Relaxed structures from a DFT study of Mn on Ru's site at the basal ⟨a⟩ edge dislocation in Ru (P63/mmc)

They can include metastable forms and reference structures, such as a clean host or a free molecule. Learned potentials proposed many of the starting structures, and made any amorphous part.

The defect in the dipole's cell (MnRu743, net moment 2.4 μB), relaxed in PBEsol with the first 500 atoms held:
744
Lattice="41.8698 0 0 0.0729 25.5336 2.3305 0 0 9.3219" pbc="T T T"
Ru 9.901 5.577 0.554
Ru 4.471 1.298 0.74
Ru 15.733 1.311 0.733
Ru 7.262 1.406 0.698
Ru 10.095 1.443 0.69
Ru 12.938 1.419 0.696
Ru 4.173 5.471 0.749
Ru 16.022 5.474 0.738
Ru 7.103 5.578 0.681
Ru 13.245 5.621 0.669
Ru 24.102 0.865 0.804
Ru 21.319 1.009 0.784
Ru 1.676 1.15 0.764
Ru 18.534 1.159 0.763
Ru 29.698 4.915 0.788
Ru 26.981 4.971 0.786
Ru 24.264 5.072 0.781
Ru 37.849 5.077 0.781
Ru 21.541 5.201 0.775
Ru 40.57 5.202 0.775
Ru 1.43 5.335 0.768
Ru 18.815 5.339 0.767
Ru 8.628 3.496 1.405
Ru 11.547 3.532 1.365
Ru 0.19 3.17 1.537
Ru 20.036 3.173 1.536
Ru 2.963 3.311 1.514
Ru 17.249 3.324 1.504
Ru 5.788 3.47 1.456
Ru 14.428 3.473 1.461
Ru 31.063 7.032 1.546
Ru 25.691 7.139 1.548
Ru 28.376 7.061 1.546
Ru 33.751 7.065 1.547
Ru 36.436 7.144 1.549
Ru 25.809 11.398 1.529
Ru 23.187 11.537 1.545
Ru 23.345 15.846 1.531
Ru 25.554 2.906 1.566
Ru 22.799 3.031 1.552
Ru 23.013 7.254 1.551
Ru 39.115 7.257 1.551
Ru 20.35 7.39 1.56
Ru 41.782 7.389 1.557
Ru 2.553 7.53 1.575
Ru 17.712 7.539 1.58
Ru 5.15 7.698 1.622
Ru 15.136 7.723 1.636
Ru 20.576 11.691 1.563
Ru 41.578 11.687 1.561
Ru 2.316 11.837 1.58
Ru 17.971 11.848 1.583
Ru 4.92 11.984 1.602
Ru 15.368 11.998 1.605
Ru 7.533 12.089 1.621
Ru 10.146 12.115 1.636
Ru 12.755 12.094 1.623
Ru 20.738 16.004 1.55
Ru 2.19 16.139 1.56
Ru 18.112 16.15 1.561
Ru 4.835 16.262 1.568
Ru 7.493 16.35 1.574
Ru 15.468 16.273 1.569
Ru 10.153 16.38 1.577
Ru 12.812 16.356 1.575
Ru 7.663 7.888 1.708
Ru 12.62 7.874 1.74
Ru 10.159 7.818 1.769
Ru 11.422 5.6 2.842
Ru 8.68 5.588 2.918
Ru 8.665 1.425 3.028
Ru 11.523 1.447 3.008
Ru 14.332 1.374 3.049
Ru 5.598 5.536 3.048
Ru 25.491 0.802 3.143
Ru 22.711 0.936 3.125
Ru 19.927 1.083 3.104
Ru 3.072 1.224 3.084
Ru 17.135 1.235 3.081
Ru 5.876 1.366 3.051
Ru 28.34 4.937 3.118
Ru 31.057 4.91 3.119
Ru 25.622 5.018 3.114
Ru 36.492 5.023 3.114
Ru 22.904 5.135 3.109
Ru 39.209 5.138 3.109
Ru 0.062 5.268 3.103
Ru 20.179 5.269 3.102
Ru 2.804 5.402 3.094
Ru 17.424 5.408 3.087
Ru 14.637 5.551 3.055
Ru 28.409 9.181 3.082
Ru 31.069 9.156 3.08
Ru 33.728 9.185 3.083
Ru 25.753 9.265 3.088
Ru 36.386 9.271 3.089
Ru 23.11 9.389 3.096
Ru 39.031 9.393 3.096
Ru 20.483 9.535 3.108
Ru 41.662 9.532 3.106
Ru 2.405 9.682 3.123
Ru 17.877 9.694 3.126
Ru 23.251 13.691 3.074
Ru 20.646 13.848 3.094
Ru 2.259 13.991 3.11
Ru 18.035 14.002 3.112
Ru 4.883 14.128 3.126
Ru 15.413 14.139 3.127
Ru 7.516 14.218 3.138
Ru 12.781 14.225 3.141
Ru 10.149 14.255 3.145
Ru 23.505 17.998 3.076
Ru 20.871 18.149 3.099
Ru 18.208 18.285 3.106
Ru 4.784 18.389 3.108
Ru 15.529 18.399 3.109
Ru 7.47 18.469 3.11
Ru 10.157 18.503 3.111
Ru 12.845 18.476 3.11
Ru 21.185 22.365 3.122
Ru 18.419 22.509 3.104
Ru 4.67 22.621 3.091
Ru 15.664 22.633 3.09
Ru 7.418 22.709 3.08
Ru 10.166 22.745 3.076
Ru 12.916 22.717 3.08
Ru 4.992 9.849 3.151
Ru 15.295 9.866 3.158
Ru 7.577 9.971 3.202
Ru 10.145 9.992 3.228
Ru 12.716 9.982 3.209
Ru 10.095 3.496 3.707
Ru 12.965 3.523 3.729
Ru 4.374 3.387 3.818
Ru 15.847 3.402 3.819
Ru 7.219 3.535 3.766
Ru 6.004 24.78 3.836
Ru 14.339 24.794 3.835
Ru 8.776 24.852 3.818
Ru 11.563 24.857 3.816
Ru 26.929 2.857 3.902
Ru 24.178 2.965 3.89
Ru 21.42 3.101 3.875
Ru 40.679 3.101 3.876
Ru 1.574 3.241 3.858
Ru 18.645 3.248 3.851
Ru 29.719 7.038 3.877
Ru 32.407 7.041 3.877
Ru 27.032 7.095 3.877
Ru 35.094 7.098 3.878
Ru 24.351 7.192 3.88
Ru 37.776 7.198 3.88
Ru 21.679 7.32 3.885
Ru 40.451 7.322 3.884
Ru 1.236 7.458 3.894
Ru 19.028 7.463 3.896
Ru 3.858 7.61 3.922
Ru 16.419 7.627 3.931
Ru 27.124 11.348 3.852
Ru 24.496 11.463 3.868
Ru 21.881 11.614 3.884
Ru 1.012 11.762 3.901
Ru 19.273 11.769 3.903
Ru 3.618 11.914 3.922
Ru 16.671 11.926 3.925
Ru 6.225 12.043 3.942
Ru 14.065 12.057 3.946
Ru 22.046 15.927 3.871
Ru 19.427 16.079 3.886
Ru 3.511 16.205 3.895
Ru 16.792 16.215 3.895
Ru 6.163 16.311 3.901
Ru 14.141 16.321 3.902
Ru 8.823 16.374 3.906
Ru 11.482 16.376 3.906
Ru 22.414 20.2 3.89
Ru 19.677 20.339 3.882
Ru 3.369 20.455 3.876
Ru 16.955 20.466 3.876
Ru 6.086 20.557 3.871
Ru 8.803 20.618 3.868
Ru 11.521 20.618 3.868
Ru 14.239 20.567 3.871
Ru 22.684 24.381 3.895
Ru 19.899 24.53 3.872
Ru 3.228 24.663 3.855
Ru 17.116 24.674 3.852
Ru 6.408 7.809 3.983
Ru 13.884 7.835 4.021
Ru 8.841 12.116 3.961
Ru 11.449 12.112 3.962
Ru 8.9 7.882 4.086
Ru 11.399 7.853 4.086
Ru 10.269 5.571 5.209
Ru 13.051 5.58 5.301
Ru 21.319 1.009 5.445
Ru 1.677 1.151 5.426
Ru 18.533 1.158 5.423
Ru 4.471 1.296 5.399
Ru 15.732 1.314 5.398
Ru 7.263 1.408 5.362
Ru 10.099 1.441 5.35
Ru 12.938 1.415 5.354
Ru 29.699 4.918 5.45
Ru 26.981 4.971 5.446
Ru 24.264 5.072 5.442
Ru 37.85 5.078 5.442
Ru 21.542 5.2 5.436
Ru 40.57 5.203 5.437
Ru 1.424 5.335 5.429
Ru 18.805 5.34 5.428
Ru 4.2 5.466 5.408
Ru 16.055 5.485 5.403
Ru 6.974 5.611 5.356
Ru 27.08 9.217 5.416
Ru 29.738 9.161 5.411
Ru 32.398 9.161 5.412
Ru 35.058 9.222 5.416
Ru 24.429 9.324 5.422
Ru 37.711 9.328 5.423
Ru 21.794 9.461 5.431
Ru 40.349 9.462 5.431
Ru 1.101 9.605 5.444
Ru 19.177 9.613 5.447
Ru 24.552 13.614 5.393
Ru 21.949 13.77 5.415
Ru 19.341 13.926 5.434
Ru 3.57 14.062 5.449
Ru 22.193 18.076 5.422
Ru 19.542 18.219 5.433
Ru 3.444 18.335 5.437
Ru 16.87 18.346 5.438
Ru 6.126 18.435 5.439
Ru 14.188 18.442 5.44
Ru 8.813 18.493 5.441
Ru 11.502 18.498 5.441
Ru 19.799 22.439 5.442
Ru 3.295 22.563 5.428
Ru 17.041 22.574 5.428
Ru 6.044 22.671 5.416
Ru 8.793 22.734 5.408
Ru 11.54 22.739 5.406
Ru 14.29 22.681 5.415
Ru 24.102 0.865 5.465
Ru 3.703 9.761 5.466
Ru 16.585 9.782 5.469
Ru 6.28 9.925 5.505
Ru 14.003 9.938 5.516
Ru 16.725 14.076 5.45
Ru 6.198 14.183 5.463
Ru 8.833 14.246 5.474
Ru 14.098 14.19 5.466
Ru 11.465 14.251 5.474
Ru 22.573 22.291 5.466
Ru 8.864 9.995 5.552
Ru 11.425 9.997 5.553
Ru 8.654 3.524 6.037
Ru 5.778 3.46 6.131
Ru 11.563 3.492 6.06
Ru 14.411 3.491 6.104
Ru 10.173 24.868 6.145
Ru 25.555 2.905 6.227
Ru 22.8 3.03 6.213
Ru 0.189 3.17 6.199
Ru 20.034 3.174 6.195
Ru 2.968 3.313 6.171
Ru 17.253 3.323 6.17
Ru 31.063 7.032 6.207
Ru 25.691 7.139 6.209
Ru 28.375 7.061 6.207
Ru 33.75 7.065 6.208
Ru 36.436 7.144 6.209
Ru 23.013 7.254 6.212
Ru 39.115 7.258 6.212
Ru 20.35 7.39 6.219
Ru 41.782 7.389 6.219
Ru 2.556 7.528 6.234
Ru 17.717 7.541 6.242
Ru 25.809 11.4 6.19
Ru 23.187 11.538 6.206
Ru 20.576 11.691 6.224
Ru 41.578 11.687 6.222
Ru 2.316 11.837 6.241
Ru 17.971 11.849 6.244
Ru 23.345 15.846 6.192
Ru 20.739 16.005 6.21
Ru 2.19 16.139 6.221
Ru 18.112 16.15 6.222
Ru 4.835 16.262 6.229
Ru 7.493 16.349 6.235
Ru 15.468 16.273 6.23
Ru 10.152 16.38 6.238
Ru 12.812 16.356 6.235
Ru 21.04 20.27 6.215
Ru 18.316 20.404 6.209
Ru 4.727 20.509 6.204
Ru 15.597 20.52 6.204
Ru 7.445 20.594 6.2
Ru 10.162 20.626 6.198
Ru 12.879 20.6 6.2
Ru 24.083 24.305 6.236
Ru 21.291 24.456 6.213
Ru 1.84 24.595 6.194
Ru 18.507 24.604 6.193
Ru 4.617 24.726 6.174
Ru 15.727 24.736 6.174
Ru 7.388 24.823 6.159
Ru 12.949 24.831 6.153
Ru 5.148 7.696 6.282
Ru 15.139 7.734 6.302
Ru 4.92 11.984 6.263
Ru 15.369 11.998 6.266
Ru 7.533 12.088 6.28
Ru 10.145 12.115 6.297
Ru 12.755 12.094 6.286
Ru 10.139 7.82 6.431
Ru 7.669 7.877 6.381
Ru 12.633 7.89 6.387
Ru 8.727 5.606 7.514
Ru 11.46 5.591 7.553
Ru 3.073 1.223 7.745
Ru 17.135 1.237 7.741
Ru 5.872 1.363 7.715
Ru 8.673 1.441 7.674
Ru 11.529 1.432 7.689
Ru 14.325 1.382 7.705
Ru 5.578 5.539 7.727
Ru 14.614 5.551 7.693
Ru 28.409 9.181 7.743
Ru 31.068 9.156 7.74
Ru 33.728 9.184 7.744
Ru 25.753 9.266 7.749
Ru 23.251 13.691 7.735
Ru 23.509 18.001 7.739
Ru 7.418 22.709 7.742
Ru 10.167 22.744 7.737
Ru 12.915 22.716 7.74
Ru 25.493 0.8 7.807
Ru 22.712 0.935 7.785
Ru 19.926 1.083 7.765
Ru 28.34 4.937 7.779
Ru 31.057 4.91 7.78
Ru 25.622 5.018 7.775
Ru 36.492 5.023 7.775
Ru 22.904 5.135 7.77
Ru 39.209 5.138 7.77
Ru 0.06 5.268 7.764
Ru 20.178 5.269 7.763
Ru 2.807 5.401 7.752
Ru 17.427 5.41 7.752
Ru 36.386 9.271 7.75
Ru 23.109 9.389 7.757
Ru 39.031 9.393 7.757
Ru 20.483 9.535 7.768
Ru 41.662 9.532 7.768
Ru 2.405 9.682 7.783
Ru 17.878 9.694 7.788
Ru 4.992 9.846 7.812
Ru 15.296 9.871 7.82
Ru 20.646 13.849 7.755
Ru 2.259 13.991 7.771
Ru 18.035 14.002 7.772
Ru 4.883 14.127 7.786
Ru 15.413 14.14 7.789
Ru 7.516 14.219 7.8
Ru 12.781 14.225 7.801
Ru 10.149 14.255 7.806
Ru 20.871 18.149 7.758
Ru 18.207 18.285 7.767
Ru 4.785 18.389 7.769
Ru 15.53 18.399 7.77
Ru 7.469 18.47 7.771
Ru 10.158 18.503 7.772
Ru 12.845 18.476 7.771
Ru 21.182 22.366 7.782
Ru 18.419 22.508 7.765
Ru 4.671 22.622 7.751
Ru 15.664 22.633 7.752
Ru 7.572 9.978 7.861
Ru 10.147 9.992 7.889
Ru 12.711 9.979 7.872
Ru 7.233 3.523 8.403
Ru 10.09 3.501 8.373
Ru 12.978 3.547 8.415
Ru 21.419 3.101 8.536
Ru 40.678 3.101 8.538
Ru 1.576 3.241 8.517
Ru 18.647 3.249 8.515
Ru 4.365 3.387 8.488
Ru 15.836 3.402 8.469
Ru 29.719 7.039 8.538
Ru 32.407 7.04 8.538
Ru 27.032 7.094 8.539
Ru 35.094 7.1 8.539
Ru 24.351 7.193 8.541
Ru 37.776 7.197 8.541
Ru 21.679 7.32 8.545
Ru 40.451 7.322 8.545
Ru 27.124 11.346 8.514
Ru 24.496 11.464 8.529
Ru 21.881 11.613 8.545
Ru 22.045 15.927 8.533
Ru 19.428 16.078 8.547
Ru 19.678 20.338 8.543
Ru 3.37 20.455 8.537
Ru 16.956 20.466 8.537
Ru 6.086 20.557 8.532
Ru 8.803 20.615 8.529
Ru 11.521 20.622 8.529
Ru 14.238 20.566 8.532
Ru 19.899 24.531 8.533
Ru 3.229 24.663 8.515
Ru 17.116 24.675 8.513
Ru 6.003 24.781 8.498
Ru 8.778 24.85 8.479
Ru 14.338 24.793 8.495
Ru 11.565 24.858 8.479
Ru 26.929 2.857 8.563
Ru 24.178 2.964 8.551
Ru 1.237 7.458 8.554
Ru 19.03 7.463 8.559
Ru 3.858 7.607 8.583
Ru 16.42 7.631 8.595
Ru 1.012 11.762 8.562
Ru 19.273 11.769 8.564
Ru 3.618 11.912 8.583
Ru 16.671 11.928 8.587
Ru 6.224 12.047 8.604
Ru 8.841 12.112 8.62
Ru 11.449 12.118 8.625
Ru 14.064 12.053 8.607
Ru 3.511 16.204 8.556
Ru 16.792 16.216 8.557
Ru 6.163 16.312 8.562
Ru 14.141 16.32 8.564
Ru 8.823 16.373 8.567
Ru 11.483 16.377 8.567
Ru 22.405 20.2 8.551
Ru 22.684 24.38 8.554
Ru 6.411 7.811 8.66
Ru 13.888 7.837 8.66
Ru 8.905 7.877 8.739
Ru 11.405 7.865 8.753
Ru 27.08 9.218 10.076
Ru 29.738 9.159 10.072
Ru 32.398 9.162 10.073
Ru 35.058 9.221 10.077
Ru 24.429 9.323 10.083
Ru 37.71 9.328 10.084
Ru 21.794 9.461 10.093
Ru 40.349 9.461 10.092
Ru 1.102 9.605 10.105
Ru 19.177 9.613 10.107
Ru 3.701 9.763 10.126
Ru 16.581 9.779 10.133
Ru 24.551 13.611 10.053
Ru 21.949 13.771 10.076
Ru 19.341 13.926 10.095
Ru 3.57 14.063 10.11
Ru 16.725 14.075 10.112
Ru 6.198 14.181 10.124
Ru 8.833 14.248 10.134
Ru 11.465 14.249 10.136
Ru 14.098 14.192 10.126
Ru 22.192 18.076 10.081
Ru 19.542 18.219 10.095
Ru 3.444 18.335 10.098
Ru 16.87 18.346 10.099
Ru 6.126 18.434 10.101
Ru 14.188 18.444 10.101
Ru 8.813 18.495 10.102
Ru 11.502 18.497 10.102
Ru 22.571 22.291 10.124
Ru 19.8 22.439 10.104
Ru 3.295 22.563 10.089
Ru 17.041 22.575 10.089
Ru 6.044 22.671 10.077
Ru 8.793 22.735 10.068
Ru 11.541 22.739 10.069
Ru 14.289 22.68 10.076
Ru 6.283 9.923 10.167
Ru 14.004 9.938 10.177
Ru 8.863 10.001 10.21
Ru 11.424 9.991 10.218
Ru 4.617 24.724 10.837
Ru 15.725 24.739 10.833
Ru 7.392 24.823 10.816
Ru 12.953 24.833 10.817
Ru 10.167 24.869 10.807
Ru 21.041 20.27 10.877
Ru 18.316 20.404 10.87
Ru 4.728 20.509 10.865
Ru 15.597 20.52 10.865
Ru 7.445 20.593 10.861
Ru 10.162 20.626 10.859
Ru 12.88 20.6 10.861
Ru 24.082 24.303 10.898
Ru 21.292 24.456 10.874
Ru 1.84 24.595 10.855
Ru 18.506 24.604 10.854
Ru 26.876 0.749 0.823
Ru 29.649 0.683 0.841
Ru 32.437 0.682 0.842
Ru 35.211 0.745 0.823
Ru 37.985 0.864 0.805
Ru 40.765 1.006 0.785
Ru 32.417 4.92 0.789
Ru 35.133 4.976 0.786
Ru 28.516 15.56 1.446
Ru 31.084 15.55 1.424
Ru 28.441 11.314 1.516
Ru 31.074 11.283 1.511
Ru 33.706 11.316 1.517
Ru 36.338 11.403 1.53
Ru 38.963 11.538 1.544
Ru 33.655 15.566 1.454
Ru 25.929 15.67 1.499
Ru 36.239 15.673 1.497
Ru 38.823 15.844 1.531
Ru 41.433 15.998 1.549
Ru 28.302 2.823 1.578
Ru 31.05 2.793 1.581
Ru 33.8 2.819 1.578
Ru 36.546 2.908 1.568
Ru 39.298 3.031 1.554
Ru 28.601 17.649 2.93
Ru 31.103 17.726 2.879
Ru 33.591 17.696 2.928
Ru 28.469 13.445 3.032
Ru 31.082 13.425 3.019
Ru 33.691 13.451 3.034
Ru 26.09 17.811 3.02
Ru 36.099 17.808 3.024
Ru 36.596 0.797 3.144
Ru 39.374 0.933 3.125
Ru 0.285 1.078 3.106
Ru 33.775 4.941 3.117
Ru 25.855 13.541 3.052
Ru 36.304 13.546 3.053
Ru 38.909 13.689 3.073
Ru 41.516 13.843 3.093
Ru 38.678 17.995 3.077
Ru 41.313 18.143 3.099
Ru 2.106 18.274 3.106
Ru 23.962 22.217 3.148
Ru 38.242 22.215 3.148
Ru 41.024 22.359 3.122
Ru 1.916 22.498 3.105
Ru 28.266 0.708 3.165
Ru 31.043 0.669 3.174
Ru 33.827 0.707 3.162
Ru 35.408 22.043 3.21
Ru 26.795 22.052 3.212
Ru 29.637 22.047 3.261
Ru 32.537 22.019 3.291
Ru 29.758 11.288 3.843
Ru 32.389 11.291 3.843
Ru 29.804 15.542 3.762
Ru 27.223 15.603 3.803
Ru 32.367 15.556 3.758
Ru 34.948 15.613 3.803
Ru 24.64 15.759 3.849
Ru 37.53 15.759 3.848
Ru 29.678 2.799 3.911
Ru 32.425 2.801 3.911
Ru 35.174 2.86 3.903
Ru 37.921 2.966 3.891
Ru 35.023 11.353 3.853
Ru 37.652 11.467 3.868
Ru 40.272 11.612 3.883
Ru 40.125 15.922 3.871
Ru 0.875 16.07 3.886
Ru 25.16 20.055 3.914
Ru 37.041 20.05 3.914
Ru 39.782 20.195 3.888
Ru 0.649 20.33 3.882
Ru 25.481 24.226 3.92
Ru 36.736 24.226 3.924
Ru 39.536 24.377 3.895
Ru 0.448 24.523 3.874
Ru 28.134 19.957 4.009
Mn 34.106 19.955 4.027
Ru 28.271 24.127 3.965
Ru 31.105 24.099 3.972
Ru 33.943 24.111 3.964
Ru 30.907 19.959 4.119
Ru 29.837 17.679 5.229
Ru 32.341 17.679 5.221
Ru 27.347 17.706 5.303
Ru 34.829 17.722 5.307
Ru 40.764 1.006 5.445
Ru 32.417 4.917 5.45
Ru 35.133 4.975 5.447
Ru 29.776 13.426 5.354
Ru 32.383 13.427 5.351
Ru 27.159 13.482 5.372
Ru 34.999 13.49 5.372
Ru 37.606 13.616 5.393
Ru 40.212 13.767 5.415
Ru 0.952 13.917 5.433
Ru 24.807 17.914 5.388
Ru 37.375 17.916 5.39
Ru 39.988 18.071 5.422
Ru 0.771 18.21 5.433
Ru 0.537 22.43 5.443
Ru 26.876 0.747 5.483
Ru 29.651 0.683 5.502
Ru 32.439 0.681 5.502
Ru 35.211 0.747 5.484
Ru 37.985 0.864 5.465
Ru 25.367 22.137 5.498
Ru 36.833 22.129 5.502
Ru 39.637 22.287 5.464
Ru 28.238 22.015 5.587
Ru 31.104 22.041 5.612
Ru 33.978 21.991 5.559
Ru 28.511 15.555 6.11
Ru 31.085 15.552 6.085
Ru 33.651 15.565 6.103
Ru 28.302 2.823 6.237
Ru 31.052 2.792 6.242
Ru 33.799 2.823 6.24
Ru 36.547 2.908 6.228
Ru 39.298 3.031 6.214
Ru 28.441 11.314 6.176
Ru 31.074 11.282 6.171
Ru 33.706 11.317 6.177
Ru 36.338 11.402 6.19
Ru 38.963 11.539 6.205
Ru 25.93 15.675 6.161
Ru 36.236 15.68 6.159
Ru 38.822 15.846 6.192
Ru 41.432 15.998 6.21
Ru 23.792 20.13 6.23
Ru 38.406 20.127 6.23
Ru 41.156 20.263 6.215
Ru 2.008 20.394 6.209
Ru 38.138 24.299 6.237
Ru 40.927 24.451 6.215
Ru 26.576 19.988 6.263
Ru 35.625 19.978 6.268
Ru 29.686 24.092 6.31
Ru 32.541 24.109 6.295
Ru 26.88 24.166 6.27
Ru 35.336 24.161 6.272
Ru 32.462 19.94 6.439
Ru 29.749 19.936 6.48
Ru 31.08 17.726 7.544
Ru 33.578 17.646 7.593
Ru 28.61 17.661 7.581
Ru 28.468 13.444 7.694
Ru 31.079 13.424 7.679
Ru 33.689 13.447 7.692
Ru 25.854 13.542 7.713
Ru 36.304 13.544 7.712
Ru 38.909 13.69 7.735
Ru 26.091 17.818 7.684
Ru 36.087 17.813 7.69
Ru 38.674 17.997 7.738
Ru 28.262 0.709 7.823
Ru 31.047 0.67 7.835
Ru 33.825 0.706 7.827
Ru 36.596 0.803 7.805
Ru 39.375 0.934 7.786
Ru 0.285 1.078 7.767
Ru 33.775 4.94 7.779
Ru 41.516 13.843 7.754
Ru 41.312 18.142 7.759
Ru 2.106 18.275 7.767
Ru 23.966 22.215 7.813
Ru 38.242 22.213 7.81
Ru 41.024 22.36 7.782
Ru 1.917 22.499 7.766
Ru 32.564 22.046 7.926
Ru 35.404 22.046 7.869
Ru 26.782 22.066 7.856
Ru 29.656 22.013 7.952
Ru 29.803 15.545 8.42
Ru 32.364 15.543 8.424
Ru 29.758 11.289 8.503
Ru 32.389 11.29 8.504
Ru 35.022 11.354 8.514
Ru 37.652 11.467 8.528
Ru 40.272 11.612 8.544
Ru 27.221 15.601 8.464
Ru 34.944 15.604 8.464
Ru 24.643 15.762 8.508
Ru 37.528 15.761 8.507
Ru 40.125 15.923 8.532
Ru 0.875 16.07 8.547
Ru 39.788 20.194 8.55
Ru 0.647 20.33 8.543
Ru 0.448 24.523 8.535
Ru 29.677 2.799 8.571
Ru 32.425 2.8 8.573
Ru 35.173 2.86 8.565
Ru 37.922 2.966 8.552
Ru 27.97 19.919 8.646
Ru 25.191 20.063 8.578
Ru 37.022 20.057 8.576
Ru 28.273 24.123 8.622
Ru 31.109 24.098 8.632
Ru 33.948 24.121 8.628
Ru 25.481 24.229 8.585
Ru 36.736 24.224 8.583
Ru 39.536 24.377 8.556
Ru 34.044 19.955 8.672
Ru 31.266 19.968 8.778
Ru 29.832 17.669 9.885
Ru 32.337 17.681 9.892
Ru 29.776 13.421 10.014
Ru 32.384 13.429 10.016
Ru 27.159 13.486 10.034
Ru 34.998 13.489 10.034
Ru 27.344 17.705 9.98
Ru 34.83 17.707 9.962
Ru 24.806 17.91 10.048
Ru 37.375 17.913 10.045
Ru 37.607 13.614 10.053
Ru 40.212 13.767 10.075
Ru 0.953 13.917 10.094
Ru 39.989 18.072 10.083
Ru 0.771 18.21 10.094
Ru 39.636 22.287 10.125
Ru 0.537 22.431 10.104
Ru 28.228 21.996 10.224
Ru 25.377 22.137 10.17
Ru 36.838 22.135 10.163
Ru 31.1 22.047 10.273
Ru 33.971 22.007 10.254
Ru 26.6 19.989 10.945
Ru 35.623 19.97 10.916
Ru 23.789 20.128 10.888
Ru 38.404 20.126 10.888
Ru 41.157 20.263 10.876
Ru 2.008 20.394 10.87
Ru 26.886 24.16 10.935
Ru 35.337 24.16 10.935
Ru 38.137 24.302 10.898
Ru 40.928 24.451 10.876
Ru 29.676 24.111 10.956
Ru 32.537 24.097 10.968
Ru 29.711 19.95 11.086
Ru 32.443 19.942 11.134
